Relaxed surfaces of Pb3Pd5 (Pmmn)

Miller indices refer to the conventional cell with roughly a = 5.7 Å, b = 13.5 Å, c = 7.8 Å. A slab's termination, or an adsorbate's site, needn't be the most stable one. Unless it was free, the lattice is the bulk crystal's, which may come from another functional.

A (011) slab (24 Pb and 40 Pd atoms), relaxed in r2SCAN:
64
Lattice="5.7405 0 0 0 15.6025 0 0 0 28.0493" pbc="T T F"
Pb 4.305 10.972 7.407
Pb 1.435 5.029 7.544
Pd 4.305 4.941 7.556
Pd 2.891 7.347 7.848
Pd 5.72 7.347 7.848
Pb 4.305 14.128 9.043
Pb 1.435 1.309 9.318
Pb 1.435 9.187 9.283
Pd 4.305 9.15 9.438
Pd 1.435 14.164 9.45
Pd 4.305 1.236 9.467
Pd 2.894 3.729 9.634
Pd 5.716 3.729 9.634
Pd 0.031 11.727 9.642
Pd 2.839 11.727 9.642
Pb 4.305 6.265 9.955
Pb 1.435 5.358 11.441
Pd 2.871 0.069 11.682
Pd 5.74 0.069 11.682
Pd 0.009 7.881 11.772
Pd 2.862 7.881 11.772
Pd 1.435 10.37 11.824
Pb 4.305 10.459 11.811
Pd 4.305 13.202 11.756
Pd 1.435 2.631 11.901
Pb 4.305 2.601 11.956
Pb 1.435 13.189 12.011
Pb 4.305 6.332 13.723
Pd 1.435 6.545 13.891
Pb 1.435 0.901 14.018
Pd 2.891 11.716 13.996
Pd 5.72 11.716 13.996
Pb 4.305 14.701 14.032
Pd 0.02 3.887 14.053
Pd 2.85 3.887 14.053
Pd 4.305 9.057 14.159
Pb 1.435 9.271 14.326
Pb 4.305 2.414 16.038
Pb 1.435 13.001 16.094
Pd 4.305 12.971 16.148
Pb 1.435 5.143 16.239
Pd 4.305 5.233 16.225
Pd 1.435 2.401 16.293
Pd 2.879 7.721 16.277
Pd 5.732 7.721 16.277
Pd 0.001 15.534 16.367
Pd 2.869 15.534 16.367
Pb 4.305 10.245 16.608
Pb 1.435 9.337 18.095
Pd 2.902 3.876 18.408
Pd 5.709 3.876 18.408
Pd 0.024 11.874 18.415
Pd 2.846 11.874 18.415
Pd 4.305 1.439 18.6
Pd 1.435 6.452 18.611
Pd 1.435 14.366 18.582
Pb 4.305 14.293 18.731
Pb 4.305 6.416 18.766
Pb 1.435 1.475 19.006
Pd 0.021 8.255 20.201
Pd 2.85 8.255 20.201
Pb 4.305 10.574 20.505
Pd 1.435 10.662 20.493
Pb 1.435 4.63 20.643

A (010) slab (12 Pb and 20 Pd atoms), relaxed in r2SCAN with the first 11 atoms held:
32
Lattice="5.7405 0 0 0 7.8424 0 0 0 25.734" pbc="T T F"
Pb 4.305 7.366 11.384
Pd 4.305 4.656 11.577
Pb 1.435 4.907 11.717
Pd 0.003 1.937 11.78
Pd 2.867 1.937 11.78
Pb 1.435 0.455 13.954
Pd 4.305 0.482 13.954
Pd 1.435 3.263 13.954
Pb 4.305 3.27 13.954
Pd 2.9 5.841 13.954
Pd 5.711 5.841 13.954
Pb 1.435 4.243 6.9
Pd 4.305 4.422 7.247
Pb 4.305 7.231 7.205
Pd 1.435 7.063 7.257
Pd 0.025 1.755 7.502
Pd 2.845 1.755 7.502
Pd 2.88 5.854 9.368
Pd 5.73 5.854 9.368
Pb 4.305 2.932 9.498
Pd 1.435 3.278 9.552
Pb 1.435 0.479 9.717
Pd 0.014 2.017 16.209
Pd 2.856 2.017 16.209
Pd 4.305 4.689 16.237
Pb 1.435 4.875 16.16
Pb 4.305 7.506 16.589
Pb 1.435 0.573 18.312
Pd 0.056 5.949 18.294
Pd 2.814 5.949 18.294
Pd 1.435 3.319 18.377
Pb 4.305 3.459 18.728

A (101) slab (36 Pb and 60 Pd atoms), relaxed in r2SCAN:
96
Lattice="9.7189 0 0 0 13.4883 0 0 0 27.165" pbc="T T F"
Pb 6.761 7.88 7.299
Pb 6.761 12.353 7.299
Pb 6.924 3.372 7.366
Pb 3.127 7.529 7.657
Pd 2.28 10.116 7.706
Pb 3.127 12.703 7.657
Pd 5.199 1.174 7.956
Pd 0.104 3.372 8.015
Pb 2.997 3.372 8.009
Pd 5.199 5.57 7.956
Pd 5.15 10.116 7.965
Pd 0.327 8.075 8.079
Pd 0.327 12.157 8.079
Pd 8.054 10.116 8.212
Pd 8.046 1.058 8.319
Pd 8.046 5.686 8.319
Pb 0.668 0.848 9.603
Pb 0.668 5.896 9.603
Pd 5.227 3.372 9.733
Pd 5.04 7.775 9.702
Pd 5.04 12.457 9.702
Pb 0.591 10.116 9.905
Pd 3.368 1.224 10.094
Pd 8.149 3.372 10.133
Pd 3.368 5.52 10.094
Pd 8.073 7.928 10.082
Pd 8.073 12.305 10.082
Pd 3.416 10.116 10.189
Pd 1.312 3.372 10.485
Pb 6.279 10.116 10.534
Pb 6.529 1.104 10.718
Pb 6.529 5.64 10.718
Pb 3.198 7.861 11.83
Pb 3.198 12.372 11.83
Pb 3.529 3.372 12.059
Pd 8.548 10.116 12.12
Pd 1.551 1.176 12.35
Pd 6.42 3.372 12.421
Pd 1.551 5.568 12.35
Pd 6.475 7.966 12.499
Pd 1.613 10.116 12.515
Pd 6.475 12.266 12.499
Pb 9.261 7.495 12.61
Pb 9.261 12.738 12.61
Pb 9.232 3.372 12.72
Pd 4.636 0.982 12.87
Pd 4.636 5.762 12.87
Pd 4.525 10.116 12.852
Pd 1.803 3.372 14.313
Pd 1.693 7.726 14.295
Pd 1.693 12.506 14.295
Pb 6.815 10.116 14.445
Pb 6.786 0.751 14.555
Pd 4.716 3.372 14.65
Pb 6.786 5.994 14.555
Pd 9.573 1.222 14.666
Pd 9.573 5.522 14.666
Pd 9.627 10.116 14.744
Pd 4.777 7.92 14.815
Pd 4.777 12.312 14.815
Pd 7.499 3.372 15.045
Pb 2.799 10.116 15.106
Pb 3.13 1.116 15.335
Pb 3.13 5.628 15.335
Pb 9.518 7.848 16.447
Pb 9.518 12.385 16.447
Pb 0.049 3.372 16.631
Pd 5.016 10.116 16.68
Pd 2.912 3.372 16.976
Pd 7.898 10.116 17.032
Pd 7.974 1.184 17.083
Pd 7.974 5.561 17.083
Pd 2.96 7.968 17.071
Pd 2.96 12.265 17.071
Pb 5.737 3.372 17.26
Pd 1.101 10.116 17.432
Pd 1.288 1.031 17.463
Pd 1.288 5.713 17.463
Pb 5.661 7.592 17.562
Pb 5.661 12.64 17.562
Pd 8.001 7.802 18.847
Pd 8.001 12.431 18.847
Pd 7.993 3.372 18.953
Pd 6.002 1.331 19.086
Pd 6.002 5.413 19.086
Pd 1.178 3.372 19.2
Pd 1.13 7.918 19.209
Pb 3.331 10.116 19.156
Pd 6.224 10.116 19.15
Pd 1.13 12.314 19.209
Pb 3.201 0.785 19.508
Pd 4.049 3.372 19.46
Pb 3.201 5.959 19.508
Pb 9.123 10.116 19.799
Pb 9.286 1.136 19.866
Pb 9.286 5.608 19.866

A (001) slab (24 Pb and 40 Pd atoms), relaxed in r2SCAN:
64
Lattice="5.7405 0 0 0 13.4883 0 0 0 29.1956" pbc="T T F"
Pb 1.435 10.116 7.229
Pb 1.435 0.974 7.299
Pb 1.435 5.771 7.299
Pd 4.305 10.116 7.536
Pd 0.029 7.954 8.724
Pd 2.841 7.954 8.724
Pd 0.029 12.279 8.724
Pd 2.841 12.279 8.724
Pd 0.089 3.372 8.763
Pd 2.782 3.372 8.763
Pb 4.305 1.134 9.36
Pb 4.305 5.61 9.36
Pd 1.435 0.987 10.015
Pd 1.435 5.757 10.015
Pd 1.435 10.116 10.052
Pb 4.305 10.116 10.169
Pb 1.435 3.372 11.328
Pd 4.305 3.372 11.261
Pd 4.305 7.584 11.327
Pd 4.305 12.648 11.327
Pb 1.435 7.87 11.679
Pb 1.435 12.363 11.679
Pd 2.896 10.116 12.639
Pd 5.715 10.116 12.639
Pd 2.881 1.226 12.698
Pd 5.73 1.226 12.698
Pd 2.881 5.518 12.698
Pd 5.73 5.518 12.698
Pd 1.435 3.372 14.107
Pb 4.305 3.372 14.101
Pb 4.305 7.569 14.075
Pb 4.305 12.663 14.075
Pb 1.435 0.825 15.12
Pb 1.435 5.919 15.12
Pb 1.435 10.116 15.095
Pd 4.305 10.116 15.089
Pd 0.01 7.971 16.497
Pd 2.86 7.971 16.497
Pd 0.01 12.262 16.497
Pd 2.86 12.262 16.497
Pd 0.026 3.372 16.557
Pd 2.844 3.372 16.557
Pb 4.305 1.126 17.517
Pb 4.305 5.618 17.517
Pd 1.435 0.84 17.869
Pd 1.435 5.904 17.869
Pd 1.435 10.116 17.935
Pb 4.305 10.116 17.867
Pb 1.435 3.372 19.027
Pd 4.305 3.372 19.143
Pd 4.305 7.731 19.181
Pd 4.305 12.501 19.181
Pb 1.435 7.878 19.836
Pb 1.435 12.354 19.836
Pd 2.959 10.116 20.432
Pd 5.652 10.116 20.432
Pd 2.899 1.21 20.471
Pd 5.711 1.21 20.471
Pd 2.899 5.535 20.471
Pd 5.711 5.535 20.471
Pd 1.435 3.372 21.66
Pb 4.305 7.718 21.896
Pb 4.305 12.515 21.896
Pb 4.305 3.372 21.967

A (021) slab (24 Pb and 40 Pd atoms), relaxed in r2SCAN with the first 28 atoms held:
64
Lattice="5.7405 0 0 0 20.6869 0 0 0 24.5125" pbc="T T F"
Pd 0.003 15.429 10.301
Pd 2.867 15.429 10.301
Pd 1.435 1.833 10.372
Pb 4.305 1.854 10.389
Pd 4.305 8.576 10.411
Pb 1.435 8.858 10.468
Pb 4.305 5.883 10.903
Pd 1.435 6.164 10.961
Pb 1.435 12.887 10.982
Pd 4.305 12.907 11
Pd 2.873 19.999 11.071
Pd 5.738 19.999 11.071
Pd 4.305 17.623 11.919
Pd 0.029 3.716 11.991
Pd 2.841 3.716 11.991
Pb 1.435 17.721 12.189
Pb 4.305 10.505 12.323
Pd 1.435 15.016 12.813
Pb 4.305 15.022 12.818
Pb 1.435 0.885 12.945
Pd 2.873 8.093 12.887
Pd 5.738 8.093 12.887
Pb 4.305 19.802 13.54
Pd 0.003 12.593 13.598
Pd 2.867 12.593 13.598
Pb 1.435 5.665 13.667
Pd 4.305 5.671 13.672
Pb 1.435 10.182 14.162
Pb 4.305 4.647 7.173
Pb 4.305 9.137 7.612
Pd 1.435 9.13 7.82
Pd 2.941 2.259 7.987
Pd 5.67 2.259 7.987
Pb 1.435 15.434 7.968
Pb 4.305 13.401 8.334
Pb 1.435 20.482 8.362
Pd 2.888 6.755 8.564
Pd 5.723 6.755 8.564
Pd 4.305 20.453 8.574
Pb 1.435 4.326 8.942
Pb 4.305 17.733 9.134
Pd 2.901 11.01 9.386
Pd 5.71 11.01 9.386
Pd 1.435 17.863 9.419
Pb 4.305 2.924 14.28
Pd 1.435 3.036 14.518
Pd 2.897 16.98 14.532
Pd 5.714 16.98 14.532
Pd 0.001 0.664 15.449
Pd 2.869 0.664 15.449
Pd 4.305 14.596 15.494
Pd 1.435 7.408 15.695
Pb 1.435 14.861 15.675
Pb 4.305 7.397 15.939
Pb 1.435 18.945 16.019
Pd 4.305 18.893 16.001
Pd 2.875 4.938 16.075
Pd 5.736 4.938 16.075
Pb 4.305 11.959 16.139
Pd 1.435 12.164 16.086
Pd 0.034 9.679 16.423
Pd 2.836 9.679 16.423
Pd 4.305 2.679 16.936
Pb 1.435 2.71 17.287

A (012) slab (36 Pb and 60 Pd atoms), relaxed in r2SCAN with the first 43 atoms held:
96
Lattice="5.7405 0 0 0 28.0934 0 0 0 27.8695" pbc="T T F"
Pd 0.029 16.749 11.722
Pd 2.841 16.749 11.722
Pd 4.305 26.249 11.725
Pb 4.305 7.113 11.942
Pb 4.305 19.158 11.994
Pb 1.435 26.184 12.005
Pb 1.435 9.841 12.119
Pd 4.305 9.848 12.145
Pd 1.435 19.362 12.196
Pd 2.873 0.609 12.312
Pd 5.738 0.609 12.312
Pd 0.003 12.343 12.936
Pd 2.867 12.343 12.936
Pd 1.435 3.104 13.103
Pb 4.305 3.111 13.129
Pd 4.305 21.683 13.052
Pb 4.305 14.861 13.243
Pb 1.435 5.839 13.306
Pb 1.435 21.888 13.254
Pd 1.435 14.797 13.523
Pd 2.9 24.297 13.527
Pd 5.711 24.297 13.527
Pd 0.003 8.167 14.15
Pd 2.867 8.167 14.15
Pb 1.435 17.466 14.191
Pd 4.305 17.468 14.197
Pb 4.305 27.19 14.273
Pb 1.435 0.903 14.741
Pd 1.435 10.625 14.816
Pb 4.305 10.627 14.823
Pd 2.873 19.926 14.863
Pd 5.738 19.926 14.863
Pd 0.029 3.797 15.487
Pd 2.841 3.797 15.487
Pd 4.305 13.297 15.49
Pb 4.305 22.255 15.708
Pb 4.305 6.206 15.76
Pb 1.435 13.232 15.77
Pb 1.435 24.982 15.885
Pd 4.305 24.99 15.911
Pd 1.435 6.41 15.961
Pd 2.873 15.751 16.077
Pd 5.738 15.751 16.077
Pb 1.435 26.924 7.258
Pb 4.305 3.799 7.909
Pd 0.071 1.451 8.096
Pd 2.8 1.451 8.096
Pd 1.435 3.992 8.295
Pb 1.435 22.682 8.363
Pd 4.305 22.788 8.603
Pd 4.305 6.237 9.206
Pb 1.435 6.527 9.207
Pd 0.031 25.223 9.174
Pd 2.839 25.223 9.174
Pb 4.305 27.629 9.33
Pb 1.435 18.568 9.647
Pd 1.435 27.705 9.859
Pd 2.903 8.629 10.096
Pd 5.707 8.629 10.096
Pb 1.435 2.333 10.433
Pd 4.305 2.306 10.42
Pd 0.018 21.083 10.42
Pd 2.852 21.083 10.42
Pb 4.305 12.019 10.487
Pb 1.435 14.24 10.875
Pd 2.878 4.762 11.127
Pd 5.732 4.762 11.127
Pd 1.435 23.56 11.053
Pb 4.305 23.582 11.107
Pd 0.001 27.415 16.728
Pd 2.869 27.415 16.728
Pd 4.305 8.697 16.778
Pd 1.435 18.239 16.796
Pb 4.305 18.059 16.977
Pb 4.305 1.87 17.057
Pb 1.435 8.982 17.242
Pd 2.943 11.343 17.243
Pd 5.668 11.343 17.243
Pb 1.435 20.964 17.208
Pd 1.435 1.759 17.273
Pd 0.071 23.37 17.725
Pd 2.799 23.37 17.725
Pb 1.435 4.469 17.864
Pd 4.305 4.566 17.91
Pb 4.305 14.036 18.058
Pd 2.885 6.977 18.624
Pd 5.726 6.977 18.624
Pd 1.435 25.814 18.606
Pb 4.305 25.584 18.743
Pd 4.305 0.241 19.23
Pb 4.305 9.424 19.398
Pd 2.903 2.746 19.595
Pd 5.707 2.746 19.595
Pb 1.435 0.305 19.664
Pd 1.435 5.191 20.37
Pb 4.305 5.261 20.605
